Relaxed surfaces of NaCuO2 (C2/m)

Miller indices refer to the conventional cell with roughly a = 6.4 Å, b = 2.7 Å, c = 6.1 Å, beta = 120.8°. A slab's termination, or an adsorbate's site, needn't be the most stable one. Unless it was free, the lattice is the bulk crystal's, which may come from another functional.

A (100) slab (6 Cu, 6 Na and 12 O atoms), relaxed in r2SCAN+U:
24
Lattice="2.7356 0 0 0 6.1287 0 0 0 30.0953" pbc="T T F"
O 0 0.7 7.531
Cu 1.368 1.648 8.263
Na 0 4.799 8.403
O 0 2.628 9.018
O 1.368 5.247 10.202
Na 1.368 3.035 10.948
Cu 0 6.122 11.045
O 1.368 0.877 11.882
O 0 3.599 12.808
Na 0 1.41 13.716
Cu 1.368 4.452 13.679
O 0 5.307 14.551
O 1.368 1.946 15.544
Cu 0 2.8 16.417
Na 1.368 5.843 16.379
O 1.368 3.654 17.287
O 0 0.247 18.213
Cu 1.368 1.13 19.051
Na 0 4.217 19.148
O 0 2.005 19.894
O 1.368 4.625 21.077
Na 1.368 2.454 21.693
Cu 0 5.605 21.832
O 1.368 0.423 22.564

A (110) slab (14 Cu, 14 Na and 28 O atoms), relaxed in r2SCAN+U:
56
Lattice="6.1287 0 0 2.792 6.0632 0 0 0 31.9093" pbc="T T F"
Na 3.171 1.092 8.235
O 0.862 1.271 8.19
Na 7.018 3.671 8.342
O 5.13 5.012 8.295
Cu 3.364 5.499 8.257
O 3.162 3.729 8.866
O 7.853 6.025 8.869
Cu 5.99 1.304 9.736
Cu 4.519 4.43 9.944
O 6.884 2.668 10.548
Na 7.685 4.813 10.918
O 5.519 5.611 10.889
Na 2.92 1.869 11.083
O 5.14 1.162 11.345
O 3.736 4.062 11.555
Cu 6.072 2.498 12.199
Cu 4.547 5.471 12.42
O 7.018 3.819 13.052
O 2.523 0.863 13.205
Na 4.729 0.031 13.404
Na 3.081 3.093 13.582
O 5.295 2.283 13.846
O 3.586 5.365 13.973
Cu 6.16 3.669 14.671
Cu 1.647 0.701 14.804
O 7.005 5.07 15.494
O 2.504 2.092 15.63
Na 4.726 1.259 15.887
Na 3.072 4.349 16.022
O 5.294 3.516 16.28
O 0.792 0.538 16.415
Cu 6.15 4.907 17.105
Cu 1.637 1.939 17.239
O 4.211 0.243 17.937
O 2.502 3.325 18.064
Na 4.716 2.515 18.327
Na 3.068 5.577 18.506
O 5.274 4.745 18.705
O 6.908 1.789 18.857
Cu 3.25 0.137 19.489
Cu 1.725 3.11 19.71
O 4.061 1.546 20.355
O 2.657 4.446 20.565
Na 4.877 3.739 20.826
Na 6.241 0.795 20.991
O 5.07 6.06 21.02
O 7.042 2.94 21.361
Cu 3.278 1.178 21.966
Cu 7.936 4.304 22.173
O 4.635 1.879 23.043
O 2.736 5.646 23.04
O 2.667 0.596 23.614
Na 6.907 1.937 23.567
Cu 4.433 0.109 23.652
O 6.935 4.337 23.72
Na 4.626 4.516 23.674

A (40-1) slab (14 Cu, 14 Na and 28 O atoms), relaxed in r2SCAN+U:
56
Lattice="5.4712 0 0 -1.3678 10.9293 0 0 0 25.4401" pbc="T T F"
O 0 3.839 7.614
O 2.736 3.827 7.634
Na 0.002 7.844 7.604
Cu 1.372 4.893 8.196
Cu 4.1 4.893 8.196
O 0 5.975 8.789
O 2.736 5.951 8.803
O 1.352 8.968 9.031
O 4.12 8.971 9.027
Na -0.003 2.175 9.06
Na 2.736 2.163 9.074
Cu 0.001 10.027 9.635
Cu 2.736 10.012 9.598
O -0.012 0.183 10.174
O 2.749 0.178 10.182
Na 1.386 7.009 10.373
Na 4.085 7.011 10.371
O 1.366 3.017 10.684
O 4.103 3.017 10.687
Cu -0.001 4.09 11.269
Cu 2.735 4.092 11.264
O 1.367 5.153 11.858
O 4.103 5.153 11.857
Na 1.368 1.041 11.95
Na 4.105 1.033 11.951
O 0 8 12.079
O 2.736 7.996 12.088
Cu 1.368 9.036 12.72
Cu 4.103 9.036 12.72
O 0 10.076 13.352
O 2.736 10.072 13.361
Na -0.001 6.109 13.489
Na 2.735 6.102 13.49
O 0.001 1.989 13.583
O 2.736 1.99 13.582
Cu 1.369 3.051 14.176
Cu 4.104 3.052 14.171
O 0 4.125 14.754
O 2.737 4.126 14.756
Na 0.019 0.131 15.069
Na 2.717 0.133 15.067
O 1.354 6.965 15.258
O 4.116 6.959 15.266
Cu 2.735 8.045 15.805
Cu -0.001 8.06 15.842
Na 1.368 4.979 16.366
Na 4.106 4.967 16.381
O 1.383 9.104 16.409
O 4.086 9.101 16.413
O 1.367 1.192 16.637
O 4.103 1.168 16.651
Cu 0.003 2.249 17.244
Cu 2.732 2.249 17.244
O 1.367 3.315 17.806
O 4.103 3.304 17.826
Na 2.733 10.227 17.836

A (40-5) slab (18 Cu, 18 Na and 36 O atoms), relaxed in r2SCAN+U:
72
Lattice="5.4712 0 0 -1.3678 14.083 0 0 0 25.4167" pbc="T T F"
Na 2.737 12.857 7.395
O 1.376 11.169 7.541
O 4.097 11.169 7.54
Cu 0.001 10.08 8.002
Cu 2.736 10.051 8.002
O 1.357 8.952 8.522
O 4.115 8.952 8.521
O 4.103 5.322 8.749
Na 0 7.148 8.725
Na 2.736 7.152 8.728
O 1.368 5.324 8.757
Cu 0 4.216 9.232
Cu 2.735 4.216 9.232
O 2.737 13.512 9.612
O 1.368 3.101 9.737
O 4.103 3.093 9.722
O 0.001 13.538 9.729
Na 0.004 1.278 9.902
Na 2.733 1.278 9.902
Cu 1.365 12.408 10.195
Cu 4.108 12.408 10.195
O 0.001 11.349 10.819
O 2.737 11.33 10.774
Na 1.367 9.393 10.871
Na 4.105 9.393 10.871
O 0 7.474 11.065
O 2.736 7.475 11.064
Cu 1.368 6.387 11.62
Cu 4.103 6.388 11.621
O 0 1.527 12.187
O 2.736 1.527 12.186
Na 1.368 3.422 12.226
Na 4.103 3.421 12.192
O 0 5.293 12.17
O 2.736 5.293 12.17
Cu 1.368 0.427 12.699
Cu 4.103 0.435 12.717
O 1.368 9.652 13.247
O 4.103 9.652 13.247
Na 0 11.524 13.224
Na 2.736 11.523 13.191
O 1.367 13.418 13.23
O 4.104 13.418 13.23
Cu 0 8.557 13.795
Cu 2.735 8.558 13.797
O 1.368 7.47 14.353
O 4.103 7.47 14.352
Na -0.002 5.552 14.546
Na 2.736 5.552 14.546
O 1.367 3.615 14.642
O 4.102 3.595 14.598
Cu -0.005 2.536 15.222
Cu 2.739 2.537 15.222
Na 1.371 13.667 15.514
Na 4.1 13.667 15.514
O 4.102 1.407 15.688
O 2.736 11.844 15.68
O 0 11.852 15.695
O 1.367 1.433 15.805
Cu 1.368 10.729 16.185
Cu 4.103 10.729 16.185
Na 1.367 7.792 16.688
Na 4.104 7.796 16.691
O 0.001 9.623 16.667
O 2.735 9.62 16.66
O -0.012 5.993 16.895
O 2.746 5.993 16.895
Cu 1.367 4.894 17.415
Cu 4.103 4.865 17.414
O 0.006 3.776 17.877
O 2.728 3.775 17.876
Na 1.367 2.088 18.022

A (11-2) slab (14 Cu, 14 Na and 28 O atoms), relaxed in r2SCAN+U:
56
Lattice="6.6372 0 0 -1.7279 6.7016 0 0 0 29.0971" pbc="T T F"
O 4.475 0.387 7.608
O 3.425 4.434 7.606
Na 2.719 2.179 7.841
Cu 4.267 6.085 7.885
Na 1.273 5.377 8.249
O -1.106 4.988 8.677
O -0.072 0.902 8.779
Cu 4.796 0.993 9.292
Cu 3.932 4.336 9.366
O 3.035 0.819 9.737
O 2.24 3.893 9.866
Na 0.423 2.619 10.314
Na -0.5 6.193 10.459
O 5.014 1.623 10.998
O 4.173 4.806 11.127
Cu 3.223 1.493 11.435
Cu 2.374 4.699 11.507
O 1.461 1.263 11.895
O 0.585 4.595 11.861
Na 6.112 0.056 12.463
Na 5.343 3.367 12.502
O 3.352 2.213 13.114
O 2.458 5.566 13.114
Cu 1.575 2.044 13.543
Cu 0.675 5.421 13.502
O -1.101 5.259 13.916
O -0.198 1.866 13.964
Na 4.468 0.707 14.549
Na 3.604 4.058 14.549
O 0.769 6.249 15.133
O 1.673 2.856 15.181
Cu -0.103 2.694 15.595
Cu -1.003 6.071 15.554
O 4.751 2.549 15.983
O 3.857 5.902 15.983
Na 2.825 1.357 16.634
Na 1.866 4.748 16.595
O 0.839 0.151 17.202
O -0.013 3.52 17.237
Cu 4.835 3.416 17.59
Cu 3.986 6.622 17.663
O 3.036 3.309 17.97
O 2.195 6.492 18.099
Na 1.072 1.922 18.638
Na 0.149 5.497 18.783
O 4.969 4.222 19.231
O 5.902 0.595 19.36
Cu 3.277 3.779 19.731
Cu 4.141 0.421 19.805
O 2.372 0.511 20.318
O 1.678 3.127 20.42
Na -0.702 2.739 20.848
Cu 2.942 2.03 21.212
Na 4.49 5.936 21.256
O 4.462 1.027 21.489
O 3.784 3.681 21.491

A (20-1) slab (10 Cu, 10 Na and 20 O atoms), relaxed in r2SCAN+U:
40
Lattice="5.3931 0 0 1.3876 5.2923 0 0 0 30.7124" pbc="T T F"
Na 3.855 4.643 7.71
O 4.211 0.296 8.65
O 4.9 2.965 8.681
Cu 5.657 1.346 9.031
Cu 6.368 3.98 9.057
O 1.735 2.358 9.389
O 2.451 5.022 9.378
Na 2.825 0.69 10.584
Na 3.503 3.303 10.595
O 4.549 1.633 11.859
O 5.243 4.281 11.852
Cu 5.343 0.012 12.178
Cu 6.037 2.658 12.175
O 1.436 1.037 12.5
O 2.13 3.682 12.498
Na 3.158 2 13.769
Na 3.855 4.645 13.764
O 4.184 0.317 15.045
O 4.878 2.963 15.044
Cu 5.672 1.341 15.356
Cu 6.366 3.987 15.357
O 1.768 2.365 15.668
O 2.462 5.011 15.667
Na 2.791 0.683 16.948
Na 3.487 3.328 16.943
O 4.516 1.645 18.215
O 5.21 4.291 18.213
Cu 5.308 0.024 18.534
Cu 6.001 2.67 18.538
O 1.402 1.047 18.861
O 2.096 3.694 18.853
Na 3.142 2.025 20.118
Na 3.82 4.638 20.128
O 4.194 0.305 21.334
O 4.91 2.97 21.324
Cu 5.67 1.348 21.656
Cu 6.382 3.982 21.681
O 1.746 2.362 22.032
O 2.434 5.032 22.063
Na 2.791 0.685 23.002

A (20-3) slab (14 Cu, 14 Na and 28 O atoms), relaxed in r2SCAN+U:
56
Lattice="5.4712 0 0 -1.3678 8.194 0 0 0 28.9852" pbc="T T F"
Na 0.002 7.425 7.478
O 1.358 5.738 7.772
O 4.112 5.744 7.782
Cu -0.001 4.727 8.437
Cu 2.735 4.762 8.436
O 1.379 3.731 9.134
O 4.091 3.741 9.146
O 1.367 0.142 9.591
Na -0.005 2.009 9.632
Na 2.739 2.005 9.634
O 4.103 0.175 9.682
Cu 1.371 7.345 10.338
Cu 4.099 7.344 10.337
O 0 6.369 11.075
O 2.735 6.391 11.109
Na 1.368 4.491 11.431
Na 4.102 4.493 11.437
O 0.001 2.626 11.857
O 2.735 2.627 11.86
Cu 1.368 1.634 12.565
Cu 4.103 1.63 12.56
O 0 0.624 13.242
O 2.735 0.628 13.248
Na 0 6.928 13.421
Na 2.735 6.934 13.44
O 1.368 5.048 13.766
O 4.103 5.048 13.767
Cu 0 4.062 14.493
Cu 2.736 4.061 14.492
O 1.368 3.076 15.219
O 4.103 3.075 15.219
Na 0 1.19 15.545
Na 2.735 1.195 15.565
O 0.001 7.496 15.737
O 2.735 7.5 15.744
Cu 1.368 6.49 16.42
Cu 4.104 6.494 16.426
O 0.001 5.497 17.125
O 2.735 5.498 17.129
Na 4.104 3.631 17.548
Na 1.367 3.632 17.554
O 0.001 1.733 17.876
O 2.735 1.754 17.91
Cu 1.364 0.779 18.648
Cu 4.107 0.78 18.649
O 4.103 7.949 19.303
Na -0.004 6.118 19.351
Na 2.741 6.115 19.353
O 1.368 7.981 19.394
O 4.116 4.382 19.839
O 1.357 4.392 19.851
Cu 0.001 3.362 20.549
Cu 2.736 3.396 20.549
O 1.378 2.386 21.213
O 4.095 2.379 21.203
Na 2.733 0.699 21.507

A (001) slab (6 Cu, 6 Na and 12 O atoms), relaxed in r2SCAN+U:
24
Lattice="3.4604 0 0 -1.2977 5.0256 0 0 0 30.4699" pbc="T T F"
Na -0.273 3.145 7.793
O 1.443 2.373 8.844
O -1.048 4.902 8.827
Cu 0.584 1.231 10.002
Cu 1.627 3.771 10.028
O 3.214 0.119 11.198
O 0.835 2.604 11.2
Na 2.587 1.866 12.622
Na 0.207 4.377 12.626
O 1.958 3.625 14.049
O 0.877 1.111 14.05
Cu 1.152 2.483 15.235
Cu -1.228 4.995 15.235
O 0.345 1.341 16.42
O 1.426 3.853 16.421
Na 2.095 0.587 17.848
Na -0.283 3.101 17.844
O 1.469 2.333 19.272
O -0.911 4.874 19.27
Cu 1.757 3.707 20.442
Cu 0.638 1.221 20.468
O 3.239 0.079 21.625
O 0.972 2.576 21.643
Na 0.197 4.333 22.677

A (511) slab (12 Cu, 12 Na and 24 O atoms), relaxed in r2SCAN+U:
48
Lattice="6.7115 0 0 1.2641 7.4348 0 0 0 25.7909" pbc="T T F"
O 6.073 1.454 7.564
Na 1.162 0.07 7.788
Cu 4.643 0.473 8.072
O 4.557 6.86 8.311
O 7.169 3.883 8.383
Cu 5.805 2.777 8.81
Na 2.253 2.665 8.873
O 4.324 1.78 9.259
O 1.54 6.192 9.303
Cu 6.877 5.089 9.714
Na 3.57 5.171 9.704
O 5.49 3.982 10.146
O 1.364 1.098 10.183
Na 3.356 0.01 10.642
Cu 1.28 7.397 10.653
O 2.472 3.463 11.053
O 6.611 6.287 11.095
Cu 1.124 2.306 11.543
Na 4.481 2.344 11.549
O 6.473 1.172 12.012
O 3.58 5.804 11.971
Cu 2.233 4.65 12.435
Na 5.598 4.658 12.434
O 3.423 0.699 12.878
O 0.888 3.5 12.913
Cu 3.342 6.984 13.356
Na 6.689 6.976 13.356
O 4.55 3.027 13.779
O 1.995 5.83 13.819
Cu 3.187 1.893 14.248
Na 6.541 1.855 14.242
O 1.839 0.736 14.738
O 5.676 5.347 14.696
Na 0.955 4.189 15.149
Cu 4.295 4.237 15.138
O 5.533 0.217 15.645
O 2.947 3.101 15.608
Na 2.005 6.463 16.087
Cu 5.41 6.545 16.077
O 6.699 2.419 16.532
O 4.035 5.442 16.488
Na 2.058 1.534 16.918
Cu 5.218 1.422 16.981
O 3.854 0.316 17.408
O 1.018 4.774 17.48
Cu 6.379 3.726 17.719
Na 3.149 4.129 18.003
O 4.949 2.745 18.227
